Relaxed structures: Pm-3m BaSnO3(110) on P63/mmc AgAlO2(10-10)

3 cells of BaSnO3(110) on 2 of AgAlO2(10-10), with [1-10] along [1-210]; the film is strained by −1.2% and −1.6% in the plane and +1.0% along its normal. The learned potential PET-MAD placed the film on the substrate, for up to three pairs of terminations. DFT then relaxed up to 6 Å on each side of the interface, with the rest of the substrate held and the rest of the film rigid, and the same atoms of each slab alone.

The interface (32 Ag, 32 Al, 21 Ba, 127 O and 21 Sn atoms), relaxed in r2SCAN+rVV10:
233
Lattice="5.7384 0 0 0 12.2236 0 0 0 53.76" pbc="T T F"
Ag 0.002 3.053 6.578
Ag 2.872 3.053 6.578
O 2.868 0.948 6.759
O 5.737 0.948 6.759
O 2.867 5.158 6.759
O 5.737 5.158 6.759
Al 1.434 0.211 7.596
Al 4.303 0.211 7.596
Al 1.434 5.895 7.596
Al 4.303 5.895 7.596
O 2.868 7.041 8.298
O 5.737 7.041 8.298
Ag 0.001 9.167 8.3
Ag 2.87 9.167 8.3
O 2.868 11.29 8.299
O 5.737 11.29 8.299
Ag 1.435 3.055 9.176
Ag 4.304 3.055 9.176
O 1.435 0.957 9.285
O 4.304 0.957 9.285
O 1.434 5.152 9.285
O 4.303 5.152 9.285
Al 0 6.134 10.049
Al 2.869 6.134 10.049
Al 0 12.2 10.049
Al 2.869 12.2 10.049
Ag 1.436 9.167 10.835
Ag 4.305 9.167 10.835
O 1.435 7.079 10.864
O 4.304 7.079 10.864
O 1.434 11.254 10.865
O 4.303 11.254 10.865
O 0 0.942 11.706
O 2.869 0.942 11.706
Ag 0.001 3.056 11.682
Ag 2.87 3.056 11.682
O 0 5.169 11.706
O 2.869 5.169 11.706
Al 1.435 0 12.527
Al 4.304 0 12.527
Al 1.435 6.112 12.527
Al 4.304 6.112 12.527
O 0 7.065 13.355
O 2.869 7.065 13.355
Ag 0 9.168 13.355
Ag 2.869 9.168 13.355
O 0 11.27 13.355
O 2.869 11.27 13.355
O 1.435 0.954 14.183
O 4.304 0.954 14.183
Ag 1.435 3.056 14.183
Ag 4.304 3.056 14.183
O 1.435 5.158 14.183
O 4.304 5.158 14.183
Al 0 0 15.012
Al 2.869 0 15.012
Al 0 6.112 15.012
Al 2.869 6.112 15.012
O 1.435 7.065 15.84
O 4.304 7.065 15.84
Ag 1.435 9.168 15.84
Ag 4.304 9.168 15.84
O 1.435 11.27 15.84
O 4.304 11.27 15.84
O 0 0.954 16.668
O 2.869 0.954 16.668
Ag 0 3.056 16.668
Ag 2.869 3.056 16.668
O 0 5.158 16.668
O 2.869 5.158 16.668
Al 1.435 0 17.496
Al 4.304 0 17.496
Al 1.435 6.112 17.496
Al 4.304 6.112 17.496
O 0 7.065 18.325
O 2.869 7.065 18.325
Ag 0 9.168 18.325
Ag 2.869 9.168 18.325
O 0 11.27 18.325
O 2.869 11.27 18.325
O 1.435 0.954 19.153
O 4.304 0.954 19.153
Ag 1.435 3.056 19.153
Ag 4.304 3.056 19.153
O 1.435 5.158 19.153
O 4.304 5.158 19.153
Al 0 0 19.981
Al 2.869 0 19.981
Al 0 6.112 19.981
Al 2.869 6.112 19.981
O 1.441 7.059 20.803
O 4.297 7.06 20.805
Ag 1.443 9.168 20.772
Ag 4.295 9.168 20.782
O 1.441 11.277 20.805
O 4.297 11.277 20.806
O 0.001 0.968 21.646
O 2.868 0.968 21.648
O 0 5.147 21.648
O 2.868 5.147 21.65
Ag 0.005 3.058 21.675
Ag 2.865 3.058 21.685
Al 1.456 0.021 22.471
Al 4.282 0.022 22.472
Al 1.456 6.096 22.47
Al 4.282 6.096 22.472
O 0 7.076 23.189
Ag 0.02 9.171 23.18
Ag 2.849 9.171 23.245
O 0 11.266 23.192
O 2.867 7.05 23.308
O 2.868 11.292 23.31
O 1.415 0.967 24.206
O 4.321 0.978 24.193
Ag 4.319 3.061 24.215
O 4.321 5.145 24.196
O 1.415 5.157 24.208
Ag 1.426 3.062 24.268
Al 0.008 6.304 24.82
Al 0.008 12.044 24.82
Al 2.858 0.025 25.132
Al 2.859 6.101 25.132
Ag 4.371 9.176 25.53
O 4.366 7.041 25.715
O 1.37 7.067 25.733
Ag 1.389 9.175 25.738
O 1.37 11.282 25.735
O 4.366 11.312 25.719
O 2.936 1.056 26.805
O 2.938 5.076 26.808
O 3.246 9.179 27.462
O 1.332 3.067 28.111
Ba 4.36 3.067 28.069
Sn 1.665 1.031 28.331
Sn 1.665 5.104 28.331
Ba 4.427 7.098 28.281
Ba 4.426 11.261 28.283
Sn 1.64 9.18 28.532
O 1.482 7.1 28.638
O 1.481 11.259 28.638
O 0.094 1.167 29.657
O 0.094 4.969 29.657
O 5.697 9.179 29.651
O 3.042 1.196 29.793
O 3.042 4.939 29.793
O 2.821 9.18 30.143
Sn 4.482 1.057 31.256
Ba 1.586 3.068 31.283
Sn 4.481 5.079 31.256
Ba 1.594 7.109 31.343
O 4.487 7.111 31.266
Sn 4.458 9.18 31.289
O 4.487 11.249 31.266
Ba 1.594 11.251 31.343
O 4.492 3.068 31.386
O 0.17 1.031 32.749
O 3.039 1.031 32.749
O 0.17 5.105 32.749
O 3.039 5.105 32.749
O 0.17 9.18 32.749
O 3.039 9.18 32.749
Sn 1.605 1.031 34.221
O 1.605 3.068 34.221
Ba 4.474 3.068 34.221
Sn 1.605 5.105 34.221
O 1.605 7.143 34.221
Ba 4.474 7.143 34.221
Sn 1.605 9.18 34.221
O 1.605 11.217 34.221
Ba 4.474 11.217 34.221
O 0.17 1.031 35.693
O 3.039 1.031 35.693
O 0.17 5.105 35.693
O 3.039 5.105 35.693
O 0.17 9.18 35.693
O 3.039 9.18 35.693
Sn 4.474 1.031 37.165
Ba 1.605 3.068 37.165
O 4.474 3.068 37.165
Sn 4.474 5.105 37.165
Ba 1.605 7.143 37.165
O 4.474 7.143 37.165
Sn 4.474 9.18 37.165
Ba 1.605 11.217 37.165
O 4.474 11.217 37.165
O 0.17 1.031 38.637
O 3.039 1.031 38.637
O 0.17 5.105 38.637
O 3.039 5.105 38.637
O 0.17 9.18 38.637
O 3.039 9.18 38.637
Sn 1.605 1.031 40.109
O 1.605 3.068 40.109
Ba 4.474 3.068 40.109
Sn 1.605 5.105 40.109
O 1.605 7.143 40.109
Ba 4.474 7.143 40.109
Sn 1.605 9.18 40.109
O 1.605 11.217 40.109
Ba 4.474 11.217 40.109
O 0.17 1.031 41.581
O 3.039 1.031 41.581
O 0.17 5.105 41.581
O 3.039 5.105 41.581
O 0.17 9.18 41.581
O 3.039 9.18 41.581
Ba 1.58 3.065 43.013
Ba 1.58 7.14 43.013
Ba 1.58 11.214 43.013
Sn 4.471 1.029 43.062
O 4.487 3.067 43.06
Sn 4.471 5.104 43.062
O 4.487 7.141 43.06
Sn 4.471 9.178 43.062
O 4.487 11.216 43.06
O 2.905 1.03 44.352
O 2.905 5.105 44.352
O 2.905 9.179 44.352
O 0.04 1.03 44.685
O 0.04 5.105 44.685
O 0.04 9.179 44.685
Sn 1.665 1.03 45.931
Sn 1.665 5.105 45.931
Sn 1.665 9.179 45.931
O 1.301 3.067 46.064
O 1.301 7.142 46.064
O 1.301 11.216 46.064
Ba 4.341 3.067 46.163
Ba 4.341 7.141 46.163
Ba 4.341 11.216 46.163
O 3.151 1.029 47.19
O 3.151 5.103 47.19
O 3.151 9.178 47.19

The strained slab of Pm-3m BaSnO3(110) alone (21 Ba, 63 O and 21 Sn atoms), relaxed in r2SCAN+rVV10:
105
Lattice="5.7384 0 0 0 12.2236 0 0 0 33.6" pbc="T T F"
O 3.151 1.034 6.782
O 3.151 5.108 6.782
O 3.151 9.183 6.782
Ba 4.362 3.071 7.788
Ba 4.362 7.145 7.785
Ba 4.362 11.22 7.786
O 1.333 3.071 7.926
O 1.334 7.145 7.925
O 1.334 11.22 7.925
Sn 1.678 1.034 8.04
Sn 1.678 5.108 8.04
Sn 1.678 9.183 8.04
O 0.06 1.033 9.289
O 0.06 5.109 9.289
O 0.06 9.182 9.289
O 2.923 1.034 9.615
O 2.923 5.108 9.615
O 2.923 9.183 9.615
Sn 4.484 1.034 10.901
Ba 1.591 3.071 10.944
O 4.497 3.071 10.914
Sn 4.484 5.109 10.901
Ba 1.591 7.145 10.944
O 4.496 7.146 10.915
Sn 4.484 9.183 10.9
Ba 1.591 11.22 10.944
O 4.497 11.22 10.915
O 0.18 1.034 12.384
O 3.049 1.034 12.384
O 0.18 5.109 12.384
O 3.049 5.109 12.384
O 0.18 9.183 12.384
O 3.049 9.183 12.384
Sn 1.615 1.034 13.856
O 1.615 3.071 13.856
Ba 4.484 3.071 13.856
Sn 1.615 5.109 13.856
O 1.615 7.146 13.856
Ba 4.484 7.146 13.856
Sn 1.615 9.183 13.856
O 1.615 11.22 13.856
Ba 4.484 11.22 13.856
O 0.18 1.034 15.328
O 3.049 1.034 15.328
O 0.18 5.109 15.328
O 3.049 5.109 15.328
O 0.18 9.183 15.328
O 3.049 9.183 15.328
Sn 4.484 1.034 16.8
Ba 1.615 3.071 16.8
O 4.484 3.071 16.8
Sn 4.484 5.109 16.8
Ba 1.615 7.146 16.8
O 4.484 7.146 16.8
Sn 4.484 9.183 16.8
Ba 1.615 11.22 16.8
O 4.484 11.22 16.8
O 0.18 1.034 18.272
O 3.049 1.034 18.272
O 0.18 5.109 18.272
O 3.049 5.109 18.272
O 0.18 9.183 18.272
O 3.049 9.183 18.272
Sn 1.615 1.034 19.744
O 1.615 3.071 19.744
Ba 4.484 3.071 19.744
Sn 1.615 5.109 19.744
O 1.615 7.146 19.744
Ba 4.484 7.146 19.744
Sn 1.615 9.183 19.744
O 1.615 11.22 19.744
Ba 4.484 11.22 19.744
O 0.18 1.034 21.215
O 3.049 1.034 21.215
O 0.18 5.109 21.215
O 3.049 5.109 21.215
O 0.18 9.183 21.215
O 3.049 9.183 21.215
Ba 1.59 3.068 22.647
Ba 1.59 7.143 22.647
Ba 1.59 11.217 22.647
Sn 4.481 1.033 22.696
O 4.497 3.07 22.694
Sn 4.481 5.107 22.696
O 4.497 7.144 22.694
Sn 4.481 9.182 22.696
O 4.497 11.219 22.694
O 2.915 1.034 23.987
O 2.915 5.108 23.987
O 2.915 9.183 23.987
O 0.05 1.034 24.319
O 0.05 5.108 24.319
O 0.05 9.182 24.319
Sn 1.675 1.033 25.565
Sn 1.675 5.108 25.565
Sn 1.675 9.182 25.565
O 1.311 3.071 25.698
O 1.311 7.145 25.698
O 1.311 11.22 25.698
Ba 4.351 3.07 25.797
Ba 4.351 7.144 25.797
Ba 4.351 11.219 25.797
O 3.161 1.032 26.824
O 3.161 5.107 26.824
O 3.161 9.181 26.824
